Relaxed point defects in GeZrO4 (I41/a)

Each is one defect in a periodic cell, named by the atoms that it adds and removes. Nearby atoms may have rearranged, and its site needn't be the most stable one. Unless it was free, the lattice is the bulk crystal's, which may come from another functional.

One O vacancy (Ge18O71Zr18), relaxed in r2SCAN:
107
Lattice="0 0 -10.5924 7.3092 -7.3092 -5.2962 -14.6185 0 10.5924" pbc="T T T"
O 3.278 -6.176 -12.38
O 5.735 -6.155 -11.47
Ge 4.866 -4.873 -10.605
Zr 2.401 -2.427 -10.614
O 3.567 -5.71 -9.74
O 1.286 -4.029 -9.719
O 1.298 -6.478 -8.81
O 6.16 -6.484 -8.82
O -1.291 -3.267 -8.809
O 1.321 -1.587 -8.778
Zr -2.427 -4.864 -7.956
Zr -2.423 -0.009 -7.965
Zr 2.433 -4.871 -7.946
Ge 0.005 -2.433 -7.943
O -0.843 -6.01 -7.082
O 4.022 -6.019 -7.092
O -4.037 -3.719 -7.081
O 0.838 -3.734 -7.075
O -0.836 -1.148 -7.068
O -3.274 -5.997 -6.161
O 1.585 -6.015 -6.162
O -1.601 -3.734 -6.166
O 3.281 -3.744 -6.166
O -3.266 -1.129 -6.159
Ge -2.448 -7.308 -5.3
Zr -0.005 -4.867 -5.29
Zr 4.899 -4.903 -5.316
Zr -4.845 -4.815 -5.345
Ge 2.449 -2.463 -5.275
Ge -2.417 -2.422 -5.302
Zr -4.872 -0.004 -5.299
Zr 0.006 -0.009 -5.298
Ge -7.122 -7.158 -5.106
O -3.726 -3.274 -4.452
O -1.158 -6.464 -4.429
O 3.722 -6.467 -4.437
O 1.135 -3.279 -4.419
O -6.005 -1.625 -4.428
O -1.121 -1.598 -4.432
O -6.011 -4.122 -3.562
O -8.621 -5.69 -3.507
O -3.8 -5.721 -3.524
O 1.129 -5.715 -3.51
O -1.153 -4.032 -3.515
O 3.721 -4.025 -3.518
O -8.606 -0.837 -3.507
O -3.74 -0.848 -3.513
Ge -2.462 -4.879 -2.672
Ge 2.437 -4.879 -2.651
Zr -9.753 -2.444 -2.653
Zr -0.007 -7.304 -2.648
Ge -7.316 -4.877 -2.629
Zr -4.875 -2.448 -2.649
Zr 0.002 -2.42 -2.616
Ge -7.307 -0.001 -2.64
Ge -2.437 -0.011 -2.64
O -6.463 -6.225 -1.856
O -1.624 -6.178 -1.799
O -8.138 -3.564 -1.787
O -3.301 -3.593 -1.799
O 1.591 -3.59 -1.776
O -11.336 -1.291 -1.785
O -6.475 -1.31 -1.784
O -1.628 -1.337 -1.805
O 0.829 -6.174 -0.863
O -10.585 -3.569 -0.875
O -5.728 -3.603 -0.886
O -0.848 -3.578 -0.864
O -8.915 -1.3 -0.854
O -4.047 -1.306 -0.867
O -4.033 -6.183 -0.847
O 0.833 -1.298 -0.832
Zr -2.425 -7.309 0.016
Ge -4.858 -4.863 0.01
Ge -0.001 -4.868 -0.004
Zr -7.314 -2.443 0.005
Zr -2.395 -2.379 0.006
Ge -4.879 -0.002 -0.004
O -6.173 -5.714 0.847
O -1.298 -5.707 0.864
O -8.461 -4.035 0.868
O -3.566 -4.017 0.867
O -11.099 -0.794 0.853
O -6.179 -0.841 0.864
O -1.292 -0.806 0.857
O -3.574 -6.463 1.789
O -11.052 -3.266 1.779
O -6.178 -3.284 1.776
O -8.462 -1.59 1.778
O -3.581 -1.592 1.782
Ge -9.74 -2.457 2.638
Ge -4.887 -2.43 2.629
Ge -4.872 -7.306 2.654
Zr -7.33 -4.905 2.66
Zr -12.126 -0.053 2.707
O -5.686 -5.99 3.522
O -8.9 -3.732 3.512
O -10.562 -1.155 3.527
O -5.715 -1.138 3.511
O -8.159 -6.01 4.412
O -6.47 -3.729 4.419
O -8.14 -1.129 4.437
O -13.003 -1.153 4.455
Ge -7.315 -2.439 5.294
O -8.612 -3.273 6.155
O -10.879 -1.595 6.167
O -13.483 -0.828 7.094
